Relaxed structures: Sc2CoSiGe

Films of Sc2CoSiGe with (010) faces were cut to different thicknesses. Each has the bulk's composition, and bare surfaces. Indices refer to the conventional cell of the ordered crystal (C2/m). The in-plane lattice was held at the bulk's, and all atoms relaxed.

Sc2CoSiGe (C2/m), relaxed in r2SCAN+rVV10:
{"group": "C2/m", "cell": {"a": 9.873, "b": 3.941, "c": 9.509, "beta": 118.81}, "sites": [["Co", "4i", 0.2299, 0.5, 0.3821], ["Ge", "4i", 0.0193, 0.5, 0.872], ["Sc", "4i", 0.0018, 0, 0.3328], ["Sc", "4i", 0.1822, 0, 0.1086], ["Si", "4i", 0.146, 0.5, 0.5698]]}

The (010) surface of Sc2CoSiGe (C2/m), 3.9 Å film, relaxed in r2SCAN:
20
Lattice="9.8942 -0.0118 0 -4.5803 8.3638 0 0 0 14.9627" pbc="T T F"
Si 6.651 3.371 6.211
Si -1.337 4.981 6.211
Sc 4.406 1.445 6.529
Sc 0.908 6.907 6.529
Ge -0.505 1.139 6.598
Ge 5.819 7.212 6.598
Sc 0.957 3.49 6.724
Sc 4.357 4.862 6.724
Co 6.982 1.15 6.825
Co -1.668 7.202 6.825
Co 5.569 3.015 8.138
Co -0.255 5.337 8.138
Sc 1.7 0.686 8.239
Sc 3.614 7.666 8.239
Sc 8.146 2.719 8.433
Ge 3.162 3.036 8.365
Ge 2.152 5.315 8.365
Sc -2.832 5.633 8.433
Si 5.9 0.793 8.751
Si -0.586 7.559 8.751

The (010) surface of Sc2CoSiGe (C2/m), 3.9 Å film, relaxed in PBEsol:
20
Lattice="9.8285 0 0 -4.54 8.2954 0 0 0 14.9627" pbc="T T F"
Si 6.582 3.376 6.226
Si -1.293 4.919 6.226
Ge -0.497 1.148 6.523
Ge 5.785 7.147 6.523
Sc 4.308 1.404 6.594
Sc 0.981 6.891 6.594
Sc 1.018 3.484 6.736
Sc 4.27 4.812 6.736
Co 6.95 1.163 6.821
Co -1.661 7.132 6.821
Co 5.523 2.985 8.141
Co -0.235 5.311 8.141
Sc 1.626 0.664 8.227
Sc 3.662 7.631 8.227
Sc 8.165 2.743 8.368
Ge 3.141 3 8.44
Ge 2.148 5.296 8.44
Sc -2.877 5.552 8.368
Si 5.891 0.771 8.737
Si -0.602 7.524 8.737

The (010) surface of Sc2CoSiGe (C2/m), 3.9 Å film, relaxed in r2SCAN+rVV10:
20
Lattice="9.8697 -0.0107 0 -4.568 8.3394 0 0 0 14.9627" pbc="T T F"
Si 6.644 3.349 6.203
Si -1.342 4.98 6.203
Sc 4.382 1.437 6.513
Sc 0.919 6.892 6.513
Ge -0.514 1.134 6.598
Ge 5.816 7.194 6.598
Sc 0.955 3.478 6.717
Sc 4.347 4.85 6.717
Co 6.952 1.134 6.831
Co -1.65 7.195 6.831
Co 5.569 3.02 8.132
Co -0.267 5.309 8.132
Sc 1.696 0.686 8.246
Sc 3.606 7.643 8.246
Sc 8.138 2.717 8.449
Ge 3.165 3.03 8.364
Ge 2.137 5.299 8.364
Sc -2.837 5.612 8.449
Si 5.877 0.805 8.76
Si -0.575 7.524 8.76

The (010) surface of Sc2CoSiGe (C2/m), 5.9 Å film, relaxed in r2SCAN:
30
Lattice="9.8942 -0.0118 0 -4.5803 8.3638 0 0 0 16.9253" pbc="T T F"
Ge -0.57 1.112 6.408
Si 6.626 3.41 6.399
Si -1.312 4.942 6.399
Ge 5.884 7.24 6.408
Sc 4.335 1.44 6.493
Sc 0.979 6.911 6.493
Co 6.962 1.212 6.651
Sc 1.012 3.548 6.726
Sc 4.302 4.804 6.726
Co -1.648 7.14 6.651
Si 6.047 0.547 8.463
Sc 1.434 0.667 8.463
Sc 8.346 2.714 8.463
Ge 3.135 2.895 8.463
Co 5.611 2.916 8.463
Co -0.297 5.436 8.463
Ge 2.179 5.457 8.463
Sc -3.032 5.638 8.463
Sc 3.88 7.685 8.463
Si -0.733 7.804 8.463
Sc 1.012 3.548 10.199
Sc 4.302 4.804 10.199
Co 6.962 1.212 10.275
Co -1.648 7.14 10.275
Sc 4.335 1.44 10.432
Sc 0.979 6.911 10.432
Ge -0.57 1.112 10.517
Si 6.626 3.41 10.526
Si -1.312 4.942 10.526
Ge 5.884 7.24 10.517

The (010) surface of Sc2CoSiGe (C2/m), 5.9 Å film, relaxed in PBEsol:
30
Lattice="9.8285 0 0 -4.54 8.2954 0 0 0 16.9253" pbc="T T F"
Ge -0.569 1.118 6.42
Si 6.587 3.389 6.409
Si -1.298 4.906 6.409
Ge 5.857 7.178 6.42
Sc 4.278 1.413 6.501
Sc 1.01 6.882 6.501
Co 6.914 1.195 6.64
Co -1.625 7.101 6.64
Sc 1.014 3.534 6.761
Sc 4.274 4.762 6.761
Si 6.004 0.554 8.463
Sc 1.421 0.669 8.463
Sc 8.304 2.708 8.463
Ge 3.115 2.864 8.463
Co 5.568 2.919 8.463
Co -0.279 5.377 8.463
Ge 2.173 5.432 8.463
Sc -3.015 5.587 8.463
Sc 3.868 7.627 8.463
Si -0.715 7.741 8.463
Sc 1.014 3.534 10.164
Sc 4.274 4.762 10.164
Co 6.914 1.195 10.286
Co -1.625 7.101 10.286
Sc 4.278 1.413 10.425
Sc 1.01 6.882 10.425
Ge -0.569 1.118 10.505
Si 6.587 3.389 10.516
Si -1.298 4.906 10.516
Ge 5.857 7.178 10.505

The (010) surface of Sc2CoSiGe (C2/m), 5.9 Å film, relaxed in r2SCAN+rVV10:
30
Lattice="9.8697 -0.0107 0 -4.568 8.3394 0 0 0 16.9253" pbc="T T F"
Ge -0.568 1.111 6.412
Si 6.606 3.402 6.4
Si -1.304 4.927 6.4
Ge 5.87 7.218 6.412
Sc 4.318 1.437 6.487
Sc 0.983 6.891 6.487
Co 6.944 1.205 6.651
Sc 1.017 3.533 6.721
Sc 4.285 4.795 6.721
Co -1.642 7.124 6.651
Si 6.029 0.547 8.463
Sc 1.429 0.667 8.463
Sc 8.329 2.711 8.463
Ge 3.131 2.89 8.463
Co 5.6 2.906 8.463
Co -0.298 5.423 8.463
Ge 2.171 5.439 8.463
Sc -3.027 5.618 8.463
Sc 3.872 7.662 8.463
Si -0.728 7.782 8.463
Sc 1.017 3.533 10.205
Sc 4.285 4.795 10.205
Co 6.944 1.205 10.275
Co -1.642 7.124 10.275
Sc 4.318 1.437 10.438
Sc 0.983 6.891 10.438
Ge -0.568 1.111 10.513
Si 6.606 3.402 10.525
Si -1.304 4.927 10.525
Ge 5.87 7.218 10.513

The (010) surface of Sc2CoSiGe (C2/m), 7.9 Å film, relaxed in r2SCAN:
40
Lattice="9.8942 -0.0118 0 -4.5803 8.3638 0 0 0 18.888" pbc="T T F"
Si 6.68 3.342 6.241
Si -1.366 5.01 6.241
Ge -0.578 1.103 6.446
Ge 5.892 7.249 6.446
Sc 4.317 1.386 6.529
Sc 0.997 6.966 6.529
Sc 0.943 3.558 6.64
Sc 4.371 4.794 6.64
Co 6.966 1.174 6.725
Co -1.652 7.178 6.725
Co 5.549 3.05 8.254
Co -0.235 5.302 8.254
Ge 3.113 2.965 8.361
Ge 2.201 5.387 8.361
Sc 1.471 0.638 8.467
Sc 8.343 2.718 8.451
Sc -3.029 5.634 8.451
Sc 3.843 7.714 8.467
Si 6.048 0.685 8.601
Si -0.734 7.667 8.601
Si 6.504 3.479 10.287
Si -1.19 4.873 10.287
Sc 4.208 1.446 10.437
Sc 1.186 3.538 10.421
Sc 4.128 4.814 10.421
Sc 1.106 6.906 10.437
Ge -0.456 1.211 10.527
Ge 5.77 7.141 10.527
Co 7.002 1.114 10.634
Co -1.688 7.238 10.634
Sc 1.714 0.618 12.248
Co 5.585 2.991 12.163
Co -0.271 5.361 12.163
Sc 3.6 7.734 12.248
Sc 8.234 2.778 12.359
Ge 3.235 3.073 12.442
Ge 2.079 5.279 12.442
Sc -2.92 5.574 12.359
Si 5.871 0.822 12.647
Si -0.557 7.53 12.647

The (010) surface of Sc2CoSiGe (C2/m), 7.9 Å film, relaxed in PBEsol:
40
Lattice="9.8285 0 0 -4.54 8.2954 0 0 0 18.888" pbc="T T F"
Si 6.632 3.339 6.266
Si -1.343 4.957 6.266
Ge -0.591 1.098 6.445
Ge 5.88 7.197 6.445
Sc 4.244 1.354 6.558
Sc 1.045 6.942 6.558
Co 6.905 1.168 6.721
Sc 0.96 3.552 6.705
Sc 4.328 4.743 6.705
Co -1.617 7.127 6.721
Co 5.529 2.987 8.275
Co -0.24 5.309 8.275
Sc 8.301 2.711 8.445
Ge 3.1 2.923 8.408
Ge 2.189 5.372 8.408
Sc -3.013 5.584 8.445
Sc 1.452 0.652 8.459
Sc 3.837 7.643 8.459
Si 6.006 0.66 8.607
Si -0.718 7.636 8.607
Si 6.467 3.488 10.281
Si -1.178 4.808 10.281
Sc 4.171 1.436 10.443
Sc 1.192 3.495 10.429
Sc 4.096 4.8 10.429
Sc 1.117 6.859 10.443
Ge -0.455 1.225 10.48
Ge 5.744 7.071 10.48
Co 6.944 1.161 10.613
Co -1.656 7.134 10.613
Sc 1.684 0.595 12.183
Co 5.567 2.98 12.167
Co -0.279 5.316 12.167
Sc 3.605 7.7 12.183
Sc 8.229 2.794 12.33
Sc -2.941 5.501 12.33
Ge 3.235 3.049 12.443
Ge 2.053 5.246 12.443
Si 5.841 0.809 12.622
Si -0.553 7.486 12.622

The (010) surface of Sc2CoSiGe (C2/m), 7.9 Å film, relaxed in r2SCAN+rVV10:
40
Lattice="9.8697 -0.0107 0 -4.568 8.3394 0 0 0 18.888" pbc="T T F"
Si 6.661 3.335 6.246
Si -1.359 4.993 6.246
Ge -0.579 1.1 6.448
Ge 5.88 7.229 6.448
Sc 4.293 1.38 6.526
Sc 1.008 6.949 6.526
Sc 0.954 3.547 6.638
Sc 4.348 4.781 6.638
Co 6.945 1.167 6.725
Co -1.643 7.162 6.725
Co 5.538 3.037 8.258
Co -0.236 5.292 8.258
Sc 8.329 2.714 8.449
Ge 3.108 2.954 8.371
Ge 2.193 5.375 8.371
Sc -3.027 5.615 8.449
Sc 1.466 0.638 8.47
Sc 3.836 7.69 8.47
Si 6.03 0.683 8.602
Si -0.729 7.646 8.602
Si 6.49 3.471 10.286
Si -1.189 4.858 10.286
Sc 4.192 1.44 10.439
Sc 1.185 3.526 10.418
Sc 4.117 4.803 10.418
Sc 1.11 6.889 10.439
Ge -0.457 1.21 10.517
Ge 5.759 7.118 10.517
Co 6.983 1.117 10.63
Co -1.681 7.212 10.63
Sc 1.697 0.617 12.25
Co 5.575 2.987 12.163
Co -0.274 5.342 12.163
Sc 3.605 7.712 12.25
Sc 8.227 2.773 12.362
Ge 3.23 3.064 12.44
Ge 2.072 5.264 12.44
Sc -2.925 5.555 12.362
Si 5.86 0.818 12.642
Si -0.558 7.511 12.642
